Relaxed point defects in HoSeBr (Pmmn)

Each is one defect in a periodic cell, named by the atoms that it adds and removes. Nearby atoms may have rearranged, and its site needn't be the most stable one. Unless it was free, the lattice is the bulk crystal's, which may come from another functional.

One interstitial Co atom (Br32CoHo32Se32, charge -1), relaxed in r2SCAN+rVV10:
97
Lattice="0 0 15.8458 -8.1375 11.1781 7.9229 -8.1375 -11.1781 7.9229" pbc="T T T"
Br -1.059 1.42 3.037
Br -3.055 -1.389 4.861
Br -3.057 4.187 4.862
Ho -5.09 -6.93 6.634
Ho -5.088 -1.385 6.776
Ho -1.023 -1.407 6.768
Ho -5.087 4.204 6.773
Se -5.091 -4.146 7.035
Se -5.089 1.411 7.06
Se -5.088 6.983 7.056
Se -7.123 -6.979 8.768
Se -7.13 -1.4 8.754
Se -3.046 -1.4 8.752
Se -7.128 4.172 8.752
Se -3.046 4.172 8.753
Se -7.138 9.732 8.766
Ho -7.164 -9.829 9.006
Ho -7.106 -4.226 9.026
Ho -3.075 -4.226 9.024
Ho -7.122 1.38 9.046
Ho -3.055 1.379 9.045
Ho -7.117 6.971 9.037
Br -9.157 -4.171 10.943
Br -9.154 6.979 10.949
Br -5.09 -4.17 10.952
Br -9.154 1.384 10.951
Br -5.088 1.397 10.957
Br -1.023 1.383 10.95
Br -5.089 6.96 10.954
Br -11.103 4.17 12.729
Br -7.125 -6.984 12.776
Br -11.199 -1.42 12.792
Br -7.12 -1.423 12.779
Br -3.057 -1.424 12.778
Br -7.134 4.19 12.804
Ho -9.154 -6.994 14.684
Ho -13.225 -1.36 14.728
Ho -9.163 -1.406 14.689
Ho -5.088 -1.402 14.685
Ho -9.194 4.177 14.731
Ho -5.089 4.181 14.687
Se -13.227 1.394 14.941
Se -9.107 1.38 14.944
Se -1.071 1.38 14.943
Se -9.15 -9.784 14.985
Se -9.149 -4.207 14.979
Se -5.089 -4.202 14.986
Se -5.09 1.387 14.971
Se -9.148 6.987 14.978
Se -5.09 6.98 14.981
Se -7.116 -6.997 16.67
Se -11.177 -1.446 16.69
Se -7.12 -1.412 16.674
Se -3.054 -1.413 16.672
Co -13.226 2.93 16.722
Se -11.193 4.2 16.693
Se -7.114 4.184 16.688
Se -3.064 4.183 16.689
Se -7.12 9.774 16.675
Ho -11.151 1.35 16.929
Ho -11.197 -4.207 16.961
Ho -7.127 -4.201 16.972
Ho -7.121 1.389 16.967
Ho -3.058 1.388 16.965
Ho -7.13 6.972 16.97
Br -9.16 -4.198 18.872
Br -5.088 -4.2 18.878
Br -9.121 1.42 18.884
Br -5.088 1.387 18.881
Br -13.226 1.523 18.868
Br -9.16 7.008 18.865
Br -5.09 6.982 18.877
Br -11.183 -6.988 20.725
Br -7.213 -7.008 20.652
Br -15.255 -1.382 20.703
Br -11.195 -1.382 20.704
Br -7.122 -1.389 20.707
Br -11.188 4.192 20.699
Br -7.117 4.188 20.708
Br -7.113 9.758 20.713
Ho -13.226 -1.408 22.61
Ho -9.152 -1.408 22.615
Ho -13.225 4.183 22.597
Ho -9.158 4.184 22.606
Ho -9.15 9.772 22.608
Ho -9.123 -7.001 22.653
Se -9.17 -4.191 22.902
Se -13.226 1.389 22.91
Se -9.164 1.394 22.909
Se -9.164 6.972 22.9
Se -11.194 -1.405 24.599
Se -11.196 4.18 24.592
Ho -11.189 -4.207 24.893
Ho -15.261 1.387 24.899
Ho -11.192 1.387 24.899
Ho -11.187 6.976 24.894
Br -13.226 1.396 26.804

One interstitial Co atom (Br32CoHo32Se32, atomic moments summing to 1 μB), loosely relaxed in r2SCAN+rVV10:
97
Lattice="0 0 15.8458 -8.1375 11.1781 7.9229 -8.1375 -11.1781 7.9229" pbc="T T T"
Br -1.083 1.414 3.078
Br -3.05 -1.398 4.87
Ho -5.087 -6.905 6.639
Ho -5.086 -1.367 6.772
Ho -5.085 4.218 6.775
Se -5.088 -4.151 7.072
Se -5.088 1.42 7.077
Se -7.146 -6.982 8.752
Se -7.124 -1.392 8.761
Se -3.048 -1.392 8.76
Se -7.122 4.187 8.76
Se -3.049 4.187 8.761
Se -7.137 9.757 8.78
Ho -7.231 -9.829 9.073
Ho -7.122 -4.181 9.053
Ho -3.054 -4.181 9.053
Ho -7.124 1.398 9.065
Ho -3.051 1.397 9.064
Ho -7.12 6.975 9.064
Br -9.157 -4.182 10.964
Br -5.088 -4.217 10.962
Br -9.157 1.389 10.97
Br -5.087 1.396 10.968
Br -1.018 1.389 10.97
Br -9.155 6.993 10.968
Br -5.087 6.985 10.972
Br -11.131 4.182 12.741
Br -11.191 -6.972 12.792
Br -7.12 -6.99 12.784
Br -11.213 -1.37 12.818
Br -7.119 -1.413 12.786
Br -3.053 -1.413 12.786
Br -7.122 4.192 12.788
Br -3.052 4.192 12.787
Ho -9.155 -6.987 14.695
Ho -5.086 -6.988 14.696
Ho -9.15 -1.407 14.693
Ho -5.086 -1.403 14.692
Ho -9.156 4.182 14.693
Ho -5.086 4.194 14.689
Ho -9.153 9.781 14.696
Ho -13.223 -1.352 14.752
Se -9.153 -9.779 14.998
Se -13.224 -4.164 15.001
Se -9.154 -4.195 14.997
Se -5.088 -4.196 15
Se -9.116 1.388 14.974
Se -5.088 1.396 14.981
Se -1.058 1.388 14.973
Se -9.153 6.984 14.996
Se -5.088 6.988 14.994
Se -13.224 1.466 15.078
Se -7.119 -6.991 16.681
Se -11.172 -1.421 16.704
Se -7.116 -1.403 16.683
Se -3.055 -1.403 16.682
Se -11.166 4.197 16.676
Se -7.116 4.189 16.681
Se -3.056 4.189 16.681
Se -7.121 9.777 16.687
Ho -7.124 -9.785 16.989
Ho -11.192 -4.203 16.987
Ho -7.123 -4.196 16.988
Ho -11.081 1.349 16.997
Ho -7.1 1.395 16.977
Ho -3.074 1.395 16.976
Co -13.225 3.078 17.004
Ho -7.121 6.981 16.984
Br -9.157 -4.185 18.891
Br -5.087 -4.194 18.895
Br -9.091 1.415 18.925
Br -5.087 1.405 18.894
Br -13.224 1.468 18.876
Br -9.155 6.996 18.887
Br -7.18 -6.996 20.663
Br -15.25 -1.38 20.711
Br -11.197 -1.38 20.711
Br -7.123 -1.398 20.715
Br -11.19 4.188 20.707
Br -7.119 4.207 20.715
Ho -9.155 -6.996 22.615
Ho -13.223 -1.399 22.627
Ho -9.156 -1.397 22.619
Ho -9.155 4.191 22.617
Ho -9.159 9.771 22.615
Se -9.16 -4.194 22.919
Se -13.225 1.396 22.923
Se -9.159 1.399 22.921
Se -9.158 6.983 22.919
Se -11.189 -1.401 24.61
Se -11.19 4.187 24.604
Ho -11.192 -4.198 24.906
Ho -11.189 1.393 24.911
Ho -11.189 6.982 24.91
Br -13.225 -4.184 26.812
Br -13.224 1.402 26.82
Br -15.233 -1.371 28.663
